Relaxed structures: amorphous As5S79Te16

A learned potential made each cell by melting and quenching, and DFT then relaxed it at 0 K.

A cell of the glass, with its volume free (As4S77Te16), relaxed in r2SCAN+rVV10:
97
Lattice="14.0605 0 0 0 14.0605 0 0 0 14.0605" pbc="T T T"
Te 6.151 6.185 0.127
S 2.174 11.159 0.052
S 8.504 3.303 0.432
Te 4.273 0.015 0.522
Te 9.674 9.019 0.544
S 3.28 9.585 0.734
S 5.271 10.09 0.726
S 12.746 13.1 0.732
S 6.877 2.148 1.019
S 4.284 4.863 0.996
S 2.623 6.082 0.964
As 10.401 2.07 1.108
Te 13.358 4.772 1.141
S 7.407 0.231 1.256
S 13.939 8.273 1.32
S 10.988 4.248 1.445
Te 13.242 1.219 1.73
S 1.674 12.247 1.752
S 6.826 7.443 2.102
S 13.75 11.896 2.067
S 12.657 7.038 2.304
S 5.81 11.199 2.373
S 2.68 7.003 2.804
S 8.459 6.536 2.987
S 7.739 13.916 3.348
S 9.056 12.421 3.352
S 1.506 2.732 3.744
S 10.966 13.245 3.728
S 5.3 2.083 3.971
S 1.537 5.907 4.071
S 7.857 5.059 4.214
S 10.377 2.279 4.368
Te 6.115 9.953 4.447
S 2.655 4.223 4.534
S 11.289 9.489 4.79
S 4.639 13.131 4.971
S 0.094 2.399 5.232
Te 12.149 3.753 5.196
S 10.586 0.434 5.286
S 13.779 13.033 5.346
S 11.102 7.579 5.519
S 4.358 11.262 5.604
S 5.903 1.864 5.784
S 13.031 6.912 5.862
S 13.872 11.135 5.965
S 7.446 6.041 6.065
S 4.102 6.44 6.269
S 6.157 13.886 6.26
S 11.91 10.604 6.403
S 5.789 5.244 6.835
S 2.246 13.783 6.877
S 4.07 2.375 7.229
Te 14.002 0.335 7.522
S 8.69 9.674 7.616
S 2.793 5.778 7.665
As 10.41 2.102 7.929
S 13.207 6.66 7.876
Te 6.448 8.841 7.997
S 3.597 0.651 8.092
S 8.228 1.475 8.277
S 10.115 12.794 8.257
S 10.177 4.379 8.466
S 9.985 8.599 8.792
Te 0.265 8.656 8.845
S 8.272 4.726 8.943
S 13.53 12.619 9.033
S 8.481 13.661 9.129
Te 2.695 7.509 9.482
S 3.344 11.237 9.659
S 11.518 1.546 9.802
S 2.35 3.075 9.979
As 11.497 13.319 9.994
Te 5.686 10.437 10.286
S 5.701 1.871 10.488
Te 11.13 9.899 10.528
S 0.749 1.987 10.692
S 2.1 10.134 10.748
S 4.9 0.035 11.019
S 11.851 6.251 11.038
S 8.1 4.626 11.086
S 6.094 5.027 11.086
S 9.006 11.002 11.243
S 13.368 5.083 11.259
S 3.042 4.24 11.492
S 5.211 8.792 11.748
Te 1.328 13.891 11.655
As 5.051 3.233 12.146
S 9.244 0.548 12.445
Te 8.878 7.46 12.474
S 5.79 13.357 12.645
S 10.774 5.962 12.796
S 10.998 1.434 12.99
S 2.701 1.156 13.321
Te 9.175 12.263 13.258
S 13.155 8.638 13.522
S 11.716 10.091 13.755
S 13.803 2.531 13.907

A cell of the glass, with its volume free (As6S80Te16), relaxed in r2SCAN+rVV10:
102
Lattice="14.2458 0 0 0 14.2458 0 0 0 14.2458" pbc="T T T"
S 9.657 1.118 0.054
S 13.053 1.593 0.081
Te 4.95 3.787 0.201
S 13.536 6.867 0.18
S 3.096 13.686 0.257
S 6.377 13.252 0.499
S 8.462 9.063 0.668
S 8.015 1.979 0.766
S 14.038 11.857 0.849
S 8.352 3.992 1.196
S 4.577 12.789 1.356
Te 11.428 6.816 1.519
S 4.994 6.923 1.538
S 0.045 1.434 1.663
S 10.78 0.57 1.842
S 0.773 3.446 1.9
S 1.683 9.13 1.913
S 11.563 4.338 1.983
S 6.73 6.706 2.538
S 8.938 9.173 2.681
S 9.695 4.056 2.75
Te 3.256 5.754 2.831
S 5.514 9.897 2.8
As 0.24 10.681 2.766
As 0.946 7.33 3.069
Te 8.765 12.211 3.078
S 12.325 8.092 3.184
S 9.387 0.339 3.272
S 1.769 12.271 3.374
S 3.854 1.466 3.61
S 5.864 1.534 3.606
S 11.07 11.368 3.698
S 1.143 3.625 3.846
As 7.001 8.577 3.857
S 6.437 3.459 4.121
S 12.034 12.959 4.394
S 4.72 10.762 4.48
S 5.622 12.571 4.653
S 9.777 6.389 4.943
S 13.598 4.164 4.985
S 1.133 8.321 5.123
S 0.385 0.182 5.342
S 1.183 12.576 5.326
S 3.587 0.731 5.633
Te 7.768 12.16 5.732
Te 3.774 7.061 5.809
S 5.974 6.004 6.05
S 10.266 8.144 6.008
As 5.304 3.87 6.051
S 8.813 5.117 6.135
S 1.878 1.401 6.329
As 13.692 7.236 6.308
S 0.193 5.051 6.606
Te 10.925 13.383 6.581
Te 8.499 1.673 6.895
Te 10.684 3.584 6.992
S 6.68 2.972 7.709
As 8.774 8.129 7.679
S 5.515 9.502 7.782
S 13.234 1.33 8.018
S 14.031 10.007 7.993
S 4.088 8.087 8.075
Te 4.081 11.458 8.089
S 9.911 10.048 8.235
S 5.866 13.028 8.171
S 12.685 13.592 8.191
S 11.452 5.818 8.258
S 0.286 8 8.275
S 11.89 2.445 8.991
S 3.498 3.313 9.13
S 9.872 6.641 9.144
S 12.891 10.515 9.593
Te 1.371 3.055 9.888
S 1.454 0.031 9.973
S 8.668 12.564 9.961
S 0.971 5.528 10.148
S 9.28 10.592 10.107
S 6.661 12.805 10.114
S 9.412 3.684 10.67
S 6.811 6.998 10.81
S 3.326 13.949 10.751
Te 6.014 2.472 10.854
S 0.044 11.126 11.031
S 8.418 1.962 11.109
Te 13.047 5.376 11.147
S 6.312 8.934 11.249
S 4.271 9.088 11.366
Te 0.009 0.646 12.234
S 1.436 2.623 12.309
Te 3.718 5.252 12.402
S 10.108 4.43 12.47
Te 3.144 12.308 12.472
S 7.294 6.145 12.634
S 14.154 9.759 12.556
S 9.338 6.336 12.708
S 4.989 1.899 12.942
S 3.783 8.787 13.334
S 2.562 7.105 13.367
S 13.779 5.107 13.47
S 6.807 11.663 13.472
S 12.894 10.595 13.96
S 8.641 10.909 14.005

A cell of the glass, with its volume free (As4S78Te16), relaxed in r2SCAN+rVV10:
98
Lattice="13.9685 0 0 0 13.9685 0 0 0 13.9685" pbc="T T T"
Te 9.402 9.338 0.147
S 0.6 7.395 0.292
S 4.236 1.156 0.917
S 12.893 8.295 1.027
S 2.97 2.722 1.096
S 5.1 6.078 1.122
S 6.605 7.506 1.151
S 3.092 11.442 1.187
S 11.576 5.28 1.327
S 13.211 10.312 1.399
S 1.734 12.953 1.518
S 1.058 2.224 1.769
Te 10.931 2.163 1.754
S 9.748 6.097 1.762
S 9.719 12.61 1.845
S 6.068 9.299 1.967
S 9.945 8.053 2.25
S 5.626 1.1 2.511
S 8.733 2.876 2.517
S 11.238 13.891 2.547
S 5.584 4.758 2.616
Te 2.635 8.004 3.038
S 5.979 13.134 2.97
S 9.747 11.134 3.194
S 0.3 5.058 3.296
S 0.759 12.575 3.252
S 12.267 5.163 3.355
S 0.855 3.072 3.608
S 4.049 4.939 4.004
S 6.63 9.358 3.983
S 8.398 3.39 4.506
S 1.195 9.246 4.472
S 4.134 6.878 4.619
S 13.294 8.279 4.674
S 8.183 5.409 4.753
Te 1.93 13.937 4.937
S 4.968 9.913 4.96
Te 5.141 12.615 5.314
S 10.444 0.734 5.413
Te 8.574 11.942 5.388
S 12.227 1.647 5.465
S 9.951 6.127 5.545
S 6.17 0.888 5.945
S 13.167 7.182 6.307
S 9.438 9.916 6.266
Te 13.743 0.028 6.581
S 2.017 5.227 6.622
S 0.851 3.648 7.032
Te 11.74 10.509 7.07
S 10.177 5.157 7.338
S 3.895 4.91 7.479
Te 9.521 1.269 7.631
S 2.336 8.73 7.593
Te 6.255 9.263 7.707
S 2.389 10.726 7.661
S 12.327 8.467 7.957
S 7.03 5.207 8.08
S 8.461 13.162 8.06
Te 5.865 0.812 8.334
S 3.461 1.601 8.261
Te 4.717 11.446 8.417
S 8.805 6.06 8.569
S 13.835 4.394 8.807
S 12.324 3.136 9.042
S 2.458 0.121 9.112
S 11.832 13.354 9.285
S 13.518 12.186 9.435
S 3.589 5.174 9.497
S 2.118 8.07 9.557
S 7.305 8.913 9.916
Te 6.51 3.677 9.991
S 3.891 7.146 9.991
S 8.684 10.38 10.198
S 8.758 2.849 10.322
Te 12.998 1.312 10.757
As 7.193 12.053 10.806
S 13.272 10.82 10.909
S 10.877 7.587 11.182
S 4.914 0.718 11.331
S 2.966 0.692 11.393
S 2.501 2.754 11.389
As 4.607 10 11.524
Te 12.576 5.923 11.607
S 2.841 11.435 11.628
S 7.195 5.386 11.664
S 8.768 13.406 11.783
S 0.65 2.955 12.156
S 0.441 7.356 12.196
S 11.385 1.721 12.305
As 8.702 3.843 12.422
S 9.368 7.521 12.595
S 6.263 11.123 12.63
S 13.763 12.044 12.566
S 6.969 2.587 13.194
S 3.853 8.833 13.327
As 2.087 10.273 13.439
Te 7.86 0.411 13.766
S 12.363 11.551 13.949

A cell of the glass, with its volume free (As6S80Te16), relaxed in r2SCAN+rVV10:
102
Lattice="14.2158 0 0 0 14.2158 0 0 0 14.2158" pbc="T T T"
S 11.382 0.609 0.325
S 11.704 8.533 0.297
S 9.867 13.532 0.262
S 5.446 3.971 0.513
S 1.626 1.11 0.746
Te 12.883 3.665 0.75
Te 13.9 6.178 0.709
S 10.136 9.678 0.759
S 8.475 8.394 0.87
Te 0.784 13.055 0.896
S 4.869 9.708 1.727
S 3.754 11.399 1.806
S 12.282 7.456 2.02
S 1.625 8.521 2.078
S 9.205 2.283 2.232
Te 3.236 1.457 2.537
S 6.725 10.448 2.501
S 7.791 8.747 2.762
S 0.905 10.256 2.772
S 7.996 3.751 2.934
S 8.005 13.514 2.939
S 11.87 12.47 2.956
S 13.668 13.412 3.019
Te 2.931 5.463 3.089
S 5.132 6.343 3.364
S 2.598 11.296 3.494
S 6.102 13.789 3.63
S 9.212 0.776 3.669
S 11.907 10.553 3.706
S 1.617 7.304 3.806
S 9.267 4.921 4.094
S 1.488 1.878 4.215
As 11.971 3.021 4.693
S 13.149 5.007 4.779
Te 5.683 11.825 5.092
S 4.411 2.562 5.311
S 9.966 3.663 5.536
S 5.313 5.95 5.471
S 1.68 0.504 5.66
Te 11.834 6.694 5.809
S 12.18 10.646 5.766
S 12.328 0.065 5.992
S 6.167 3.116 6.114
S 6.903 6.875 6.181
S 3.001 9.519 6.205
S 13.874 9.579 6.177
As 1.34 11.114 6.323
Te 10.108 13.527 6.569
S 12.506 1.992 6.66
S 6.86 1.274 6.985
S 4.74 12.886 7.059
S 8.79 9.514 7.23
Te 6.328 9.079 7.301
Te 2.95 1.744 7.456
S 1.505 3.591 7.496
Te 2.775 5.94 7.561
S 3.506 8.527 7.905
S 12.856 6.825 8.006
Te 6.852 12.374 8.138
S 8.381 1.941 8.159
S 9.177 5.435 8.445
S 0.775 11.506 8.486
S 10.879 12.277 8.559
S 12.595 5.02 8.926
S 1.183 0.614 9.07
S 9.196 8.871 9.161
S 7.435 4.888 9.367
S 1.908 12.956 9.381
S 12.154 13.597 9.415
S 7.672 2.87 9.832
S 2.067 6.2 9.91
As 10.669 4.922 10.087
S 6.385 13.737 10.121
S 4.228 3.427 10.274
S 12.711 9.997 10.369
S 8.305 10.15 10.437
As 2.015 4.104 10.644
S 6.224 9.495 10.626
S 4.765 12.798 10.9
S 11.195 0.239 11.045
S 10.864 6.864 11.301
S 13.791 8.554 11.371
S 1.544 9.074 11.502
S 4.412 2.01 11.738
S 11.447 10.785 11.803
S 9.068 6.673 12.251
S 5.76 9.516 12.564
S 2.487 11.95 12.705
S 11.788 3.562 12.816
Te 12.957 14.059 12.767
As 8.277 0.046 12.909
As 6.217 2.81 12.921
S 7.738 12.095 12.935
Te 5.22 11.954 13.13
S 9.759 3.594 13.223
Te 2.242 4.771 13.236
S 12.638 11.635 13.187
S 3.49 6.774 13.272
S 1.944 10.07 13.265
S 9.393 5.481 13.92
Te 5.831 6.146 13.866
S 6.486 0.875 14.105

A cell of the glass, with its volume free (As4S78Te16), relaxed in r2SCAN+rVV10:
98
Lattice="14.1402 0 0 0 14.1402 0 0 0 14.1402" pbc="T T T"
Te 1.768 3.969 0.259
S 11.901 9.774 0.349
S 7.516 8.534 0.365
S 10.16 10.833 0.5
S 12.169 3.914 0.735
S 3.386 5.483 0.671
S 8.513 13.701 0.851
S 8.74 4.962 1.057
S 5.978 7.644 1.48
S 1.77 0.218 1.588
S 10.175 6.31 1.701
S 12.149 13.661 1.732
S 5.535 0.37 1.857
S 0.618 7.735 1.866
S 9.514 10.142 2.304
As 12.908 10.407 2.347
S 7.508 0.522 2.357
S 0.424 1.497 2.421
S 11.626 5.008 2.368
S 1.389 3.269 2.629
S 4.916 12.721 2.646
S 10.845 0.742 2.721
S 2.42 8.23 2.773
S 13.252 8.28 3.133
Te 2.502 10.558 3.132
Te 5.857 8.896 3.47
S 11.014 10.921 3.509
S 11.718 1.975 4.132
S 7.722 5.818 4.12
S 4.064 5.625 4.224
S 4.058 13.322 4.45
S 0.097 12.818 4.459
S 4.836 3.752 4.646
S 7.723 7.738 4.735
S 0.478 5.514 4.901
S 7.179 12.344 5.22
S 7.977 2.766 5.399
S 14.05 0.338 5.648
As 6.654 4.605 5.744
S 12.066 0.791 5.786
S 1.075 7.209 5.815
S 4.259 6.795 5.886
S 11.423 6.756 5.938
Te 1.117 11.193 6.031
S 4.578 10.186 6.162
As 5.137 12.421 6.253
S 9.464 3.576 6.508
Te 12.845 4.674 6.457
S 8.398 11.504 6.614
S 2.109 3.114 6.756
Te 2.781 0.836 7.11
S 2.56 6.552 7.077
S 13.312 11.434 7.536
S 9.137 13.089 7.708
Te 12.059 8.042 7.848
S 5.037 1.252 7.851
S 0.461 3.209 8.003
S 4.515 9.712 8.131
S 9.79 2.398 8.262
Te 9.155 7.465 8.709
Te 13.797 5.875 8.761
Te 2.041 9.472 8.778
S 6.603 3.904 8.989
As 0.131 12.848 8.969
S 11.154 3.554 9.074
S 7.838 2.408 9.385
S 6.709 7.131 9.372
S 5.941 12.777 9.695
S 5.08 0.483 9.763
S 1.89 11.62 9.842
Te 8.333 12.882 9.984
S 11.867 0.316 10.123
S 6.609 5.419 10.444
S 13.995 8.6 10.39
S 12.69 12.695 10.651
S 3.672 3.22 10.778
S 2.38 4.768 10.951
S 9.878 7.806 11.017
Te 13.226 2.128 11.286
Te 3.579 6.929 11.355
S 11.048 6.245 11.536
S 1.013 0.849 11.646
S 9.793 4.606 11.931
S 4.115 10.172 11.949
S 6.168 10.266 11.946
S 0.688 9.066 12.159
S 7.022 1.534 12.351
S 4.01 2.294 12.634
S 6.922 8.458 12.575
S 1.809 7.511 12.917
S 8.383 5.328 13.226
S 5.765 2.928 13.374
S 3.33 13.021 13.358
Te 9.086 1.361 13.481
Te 13.562 5.387 13.549
Te 0.753 13.451 13.631
S 3.467 11.024 13.718
S 12.569 0.445 14.054

A cell of the glass, with its volume free (As6S80Te16), relaxed in r2SCAN+rVV10:
102
Lattice="14.1884 0 0 0 14.1884 0 0 0 14.1884" pbc="T T T"
Te 1.901 11.28 0.004
As 10.861 14.055 0.296
S 8.783 0.908 0.418
Te 1.142 0.395 0.558
S 5.072 2.36 0.672
S 3.17 2.754 1.241
S 0.78 7.115 1.179
S 7.859 12.067 1.343
S 11.12 8.074 1.495
S 13.135 10.583 2.035
S 1.782 8.504 2.083
Te 7.453 9.775 2.117
S 11.17 10.012 2.143
S 3.59 5.763 2.238
S 8.314 1.131 2.365
S 4.592 12.385 2.537
S 9.231 5.664 2.64
S 7.323 6.521 2.639
S 3.732 7.679 2.698
S 0.516 13.897 2.889
Te 11.542 2.436 2.987
S 13.022 4.324 3.137
S 0.734 3.382 3.191
S 10.665 6.964 3.223
Te 6.915 13.358 3.274
S 2.244 0.174 3.875
As 0.19 10.917 3.986
S 3.381 12.647 4.126
Te 2.298 4.849 4.211
S 5.744 1.159 4.393
S 6.703 10.097 4.398
S 6.695 6.658 4.596
S 0.696 8.877 4.974
S 6.021 4.782 5.084
S 11.255 1.539 5.243
S 12.916 11.534 5.473
As 8.621 9.964 5.615
S 9.347 12.144 5.583
S 13.028 0.716 5.826
S 7.591 3.799 5.917
Te 13.748 5.771 5.861
S 5.866 0.38 6.262
S 10.341 6.17 6.616
S 4.338 8.535 6.593
S 14.127 2.245 6.651
S 11.769 4.725 6.805
S 11.53 9.192 6.831
S 7.779 0.771 6.966
Te 13.989 9.576 7.101
S 3.205 10.126 7.272
S 1.411 12.913 7.352
S 7.337 9.828 7.531
As 8.49 12.86 7.533
S 2.608 0.265 7.588
S 4.23 7.001 7.942
S 10.802 7.665 7.945
Te 0.496 6.989 8.112
S 10.64 13.51 8.129
As 7.217 4.196 8.162
S 7.554 6.451 8.171
S 9.315 3.304 8.479
Te 13.331 2.53 8.896
S 14.039 13.142 8.941
S 5.406 12.781 9.027
S 8.675 9.724 9.122
S 4.456 2.114 9.201
S 5.886 7.099 9.179
Te 4.002 10.868 9.44
As 3.694 14.163 9.66
S 0.343 0.596 9.916
S 10.708 0.112 9.996
S 9.794 3.535 10.426
S 3.096 4.979 10.414
S 1.118 9.53 10.42
S 8.391 11.289 10.396
S 12.022 5.925 10.952
S 11.705 9.248 11.215
S 11.499 12.844 11.287
S 8.618 2.16 11.474
Te 4.285 2.939 11.476
S 6.382 4.486 11.456
S 10.855 7.433 11.705
S 5.658 0.531 11.87
S 7.057 10.724 11.854
S 2.723 6.231 11.958
S 4.002 7.85 12.111
S 13.585 5.555 12.184
S 1.821 2.014 12.422
Te 7.5 7.258 12.642
Te 0.78 8.876 12.56
S 7.589 3.44 12.702
S 10.202 12.566 12.814
S 12.657 9.84 12.895
S 3.699 11.718 12.852
S 11.925 1.323 13.055
S 8.14 9.552 13.154
S 0.14 12.842 13.448
S 5.315 7.428 13.639
Te 11.014 3.485 13.695
S 2.131 3.514 13.789
Te 4.899 14.161 13.994
S 12.885 4.877 14.061
